Relaxed surfaces of ThMo2O8 (P212121)

Miller indices refer to the conventional cell with roughly a = 9.9 Å, b = 6.1 Å, c = 12.3 Å. A slab's termination, or an adsorbate's site, needn't be the most stable one. Unless it was free, the lattice is the bulk crystal's, which may come from another functional.

A (001) slab (8 Mo, 32 O and 4 Th atoms), relaxed in r2SCAN with the first 16 atoms held:
44
Lattice="6.1574 0 0 0 9.7143 0 0 0 27.929" pbc="T T F"
Mo 5.093 8.183 11.836
O 4.918 0.09 12.496
Th 5.132 2.466 12.499
Mo 1.954 5.043 12.78
O 3.222 3.817 12.873
O 0.397 4.23 13.114
O 4.922 7.026 13.16
O 0.799 1.442 13.972
O 2.28 6.299 13.957
O 4.314 2.169 14.769
O 2.682 9.087 14.815
Mo 1.125 0.185 15.149
O 6.014 8.674 15.056
O 4.319 4.947 15.433
Th 4.104 7.323 15.43
Mo 4.143 3.326 16.093
O 5.159 3.601 7.856
O 3.46 5.794 8.589
O 0.17 6.076 8.737
O 2.074 2.706 8.754
Mo 4.98 4.855 8.964
O 1.962 9.561 9.128
Th 1.954 7.253 9.415
Mo 2.033 1.492 9.93
O 5.009 4.19 10.601
O 3.859 7.883 10.61
O 3.493 1.675 10.927
O 0.604 1.783 10.985
O 1.96 5.705 11.143
O 0.539 8.049 11.117
O 1.119 0.848 16.786
O 2.54 3.192 16.812
O 2.474 6.64 16.944
O 5.744 6.532 17.002
O 5.377 3.025 17.319
O 4.227 9.047 17.328
Mo 1.045 6.349 17.999
Th 1.124 2.395 18.514
O 1.116 4.704 18.801
Mo 4.256 9.712 18.965
O 2.909 1.218 19.192
O 1.005 7.563 19.174
O 5.776 0.937 19.34
O 4.077 8.458 20.073

A (102) slab (16 Mo, 64 O and 8 Th atoms), relaxed in r2SCAN with the first 40 atoms held:
88
Lattice="6.1574 0 0 0 23.008 0 0 0 28.3249" pbc="T T F"
O 6.014 1.837 11.925
O 2.682 2.315 11.943
O 1.973 9.619 12.233
O 0.799 4.514 12.34
O 2.369 22.208 12.37
O 5.679 21.937 12.593
Mo 1.125 2.823 12.66
O 3.222 7.109 12.683
O 1.839 13.942 12.752
O 1.24 19.617 12.874
O 3.789 11.718 13.014
O 0.397 7.328 13.108
Mo 1.064 21.34 13.185
Mo 1.954 8.194 13.262
O 4.314 4.701 13.402
O 0.478 11.633 13.354
O 5.359 17.684 13.397
O 1.843 16.644 13.68
O 4.185 0.801 13.937
Mo 5.093 11.351 14.146
Mo 2.014 14.958 14.179
O 1.106 2.5 14.388
O 4.922 9.665 14.645
O 2.28 8.624 14.928
O 1.235 21.607 14.923
O 3.557 14.676 14.971
Mo 4.143 4.969 15.139
Mo 5.032 18.115 15.063
O 3.476 18.981 15.217
O 0.71 14.591 15.311
O 4.319 6.692 15.451
O 4.918 12.367 15.573
O 0.144 19.2 15.642
Mo 4.204 0.478 15.665
O 2.601 4.372 15.732
O 5.447 4.101 15.955
O 3.877 21.794 15.985
O 5.051 16.69 16.092
O 5.76 0.986 16.382
O 2.935 1.464 16.4
O 4.942 3.529 7.475
O 5.262 9.631 8.162
O 3.968 19.588 8.188
O 4.097 15.518 8.6
Mo 5.228 3.248 9.112
O 0.755 3.106 9.341
O 4.407 1.685 9.653
Mo 5.179 9.839 9.824
Mo 3.949 19.755 9.859
O 4.703 4.759 10.136
O 3.605 10.602 10.217
O 4.066 21.508 10.245
O 0.333 10.994 10.317
Mo 3.947 15.285 10.259
O 3.526 13.549 10.545
O 5.387 18.86 10.541
O 2.421 19.031 10.475
O 5.318 8.197 10.6
O 2.534 16.246 10.828
O 5.484 15.862 11.033
Th 4.15 0.488 11.501
Th 2.129 11.882 11.466
Th 0.849 17.64 11.569
Th 5.159 6.124 11.721
Th 2.081 20.185 16.604
Th 1.071 2.813 16.824
Th 3.928 8.669 16.756
Th 5.208 14.427 16.859
O 2.406 10.447 17.292
O 5.613 10.063 17.497
O 2.24 18.112 17.725
O 2.308 7.449 17.783
O 0.447 12.76 17.78
O 5.499 7.278 17.85
O 3.412 15.314 18.008
O 0.987 4.801 18.08
Mo 0.868 11.024 18.066
O 0.527 15.707 18.108
O 1.625 21.55 18.189
Mo 0.87 6.554 18.466
Mo 2.1 16.47 18.501
O 1.328 1.616 18.672
O 3.833 0.195 18.984
Mo 2.149 0.052 19.213
O 1.018 10.791 19.725
O 0.889 6.721 20.136
O 2.183 16.678 20.163
O 1.863 22.78 20.85

A (100) slab (16 Mo, 64 O and 8 Th atoms), relaxed in r2SCAN with the first 62 atoms held:
88
Lattice="6.1574 0 0 0 12.3245 0 0 0 37.9329" pbc="T T F"
O 3.789 9.444 12.281
O 0.478 9.111 12.391
Mo 5.093 8.291 12.578
O 3.877 0.008 12.667
O 6.014 5.07 13.069
O 4.185 2.817 13.271
O 2.682 5.312 13.482
Mo 4.204 1.184 13.924
O 1.839 10.856 14.019
O 4.918 7.63 14.2
Mo 1.125 4.978 14.295
O 5.76 0.851 14.737
O 1.106 3.345 14.947
O 2.935 1.092 15.15
O 0.799 6.154 15.551
Mo 2.014 10.196 15.641
O 3.557 9.376 15.827
O 0.71 9.043 15.937
O 4.314 5.358 16.278
Th 1.026 1.465 16.5
Th 5.132 7.627 16.575
O 1.843 11.52 16.798
O 5.447 2.88 17.138
O 2.601 3.213 17.248
Mo 4.143 4.034 17.435
O 5.359 12.317 17.524
O 3.222 7.254 17.926
O 5.051 9.508 18.128
O 0.397 7.013 18.339
Mo 5.032 11.14 18.781
O 1.24 1.468 18.876
O 4.319 4.694 19.057
Mo 1.954 7.347 19.152
O 3.476 11.474 19.594
O 1.973 8.979 19.805
O 0.144 11.233 20.007
O 2.28 6.17 20.409
Mo 1.064 2.129 20.498
O 5.679 2.949 20.685
O 2.369 3.282 20.795
O 4.922 6.967 21.135
Th 4.104 4.697 21.433
Th 2.053 10.859 21.358
O 1.235 0.804 21.655
O 3.789 9.444 21.995
O 0.478 9.111 22.105
Mo 5.093 8.291 22.292
O 3.877 0.008 22.382
O 6.014 5.07 22.783
O 4.185 2.817 22.985
O 2.682 5.312 23.196
Mo 4.204 1.184 23.638
O 1.839 10.856 23.733
O 4.918 7.63 23.914
Mo 1.125 4.978 24.009
O 5.76 0.851 24.451
O 1.106 3.345 24.662
O 2.935 1.092 24.864
O 0.799 6.154 25.266
Mo 2.014 10.196 25.355
O 3.557 9.376 25.542
O 0.71 9.043 25.652
O 5.219 10.656 7.722
O 1.225 1.829 8.976
Mo 5.022 10.441 9.383
O 5.153 8.768 9.747
O 3.354 11.05 9.941
O 0.22 11.255 10.326
Mo 1.097 2.427 10.537
O 5.634 3.221 10.75
O 2.367 3.709 10.782
O 4.759 6.837 11.56
Th 1.993 11.045 11.64
O 1.393 1.097 11.692
Th 4.17 4.636 11.788
Th 1.092 1.527 26.145
O 4.472 5.065 26.241
Th 5.072 7.442 26.293
O 1.68 11.65 26.373
O 5.446 2.453 27.151
O 2.556 2.941 27.183
Mo 4.176 3.735 27.396
O 3.299 7.232 27.607
O 0.275 7.436 27.992
O 2.074 9.718 28.185
Mo 1.943 8.046 28.549
O 4.304 4.333 28.957
O 2.14 7.831 30.211

A (011) slab (16 Mo, 64 O and 8 Th atoms), relaxed in r2SCAN with the first 40 atoms held:
88
Lattice="9.7143 0 0 0 13.777 0 0 0 28.6717" pbc="T T F"
O 4.947 7.648 11.97
O 7.996 2.661 12.068
Mo 3.326 8.317 12.108
O 2.688 13.673 12.213
O 1.828 2.619 12.307
O 1.041 11.489 12.342
O 9.624 0.492 12.506
Th 7.248 0.393 12.696
O 8.876 9.387 12.689
O 4.23 4.574 12.934
Mo 1.532 1.004 12.958
O 8.674 6.554 13.318
Mo 9.529 10.839 13.436
O 5.695 2.111 13.464
O 1.442 5.163 13.677
O 8.272 12.037 13.67
O 5.485 12.985 13.694
O 3.029 8.766 13.79
O 6.575 8.601 13.967
Mo 5.043 3.58 14.177
Mo 0.185 6.069 14.495
O 1.718 1.048 14.704
O 7.886 0.883 14.881
O 6.299 4.487 14.995
O 0.628 10.442 14.978
O 3.415 11.389 15.002
O 0.838 7.538 15.207
Mo 4.672 12.587 15.236
O 3.817 3.096 15.354
O 9.087 5.075 15.738
Mo 6.389 8.645 15.714
O 4.019 0.262 15.982
Th 2.391 9.256 15.976
O 4.767 9.158 16.166
O 5.898 11.938 16.33
O 6.685 7.031 16.365
O 7.545 9.753 16.458
Mo 8.183 1.332 16.564
O 3.139 6.988 16.603
O 0.09 2.001 16.702
O 9.445 9.07 7.389
O 5.049 1.676 8.291
O 7.136 11.122 8.592
O 1.704 7.996 8.931
Mo 0.352 9.034 8.955
O 7.771 3.39 9.378
O 0.99 10.752 9.422
O 2.95 0.289 9.574
Mo 4.275 1.529 9.773
O 4.667 11.802 9.915
O 8.8 8.272 10.103
Mo 6.408 11.337 10.095
O 3.575 3.184 10.21
Th 2.475 11.978 10.476
O 0.265 4.489 10.819
Mo 8.216 3.99 10.884
O 5.484 1 10.962
O 6.464 9.788 10.98
O 7.325 12.579 11.018
O 3.137 9.776 11.148
O 7.241 5.478 11.203
Th 2.395 4.641 11.482
O 2.227 7.01 11.626
Th 7.395 7.806 11.748
Th 2.538 1.843 16.923
O 7.084 2.639 17.045
Th 7.252 5.009 17.19
O 2.384 4.171 17.469
O 7.994 13.65 17.524
O 0.627 8.649 17.709
O 2.468 10.848 17.654
O 1.607 13.638 17.692
Mo 3.359 5.659 17.787
O 5.122 5.16 17.853
Th 7.332 11.448 18.196
O 8.432 6.465 18.461
O 3.943 1.377 18.568
Mo 1.551 12.09 18.576
O 9.524 11.624 18.757
Mo 9.132 8.12 18.899
O 7.807 9.36 19.097
O 5.847 12.674 19.249
O 2.914 6.259 19.294
Mo 5.209 0.616 19.717
O 6.561 1.653 19.741
O 2.279 12.304 20.079
O 0.192 7.973 20.381
O 4.588 0.58 21.282
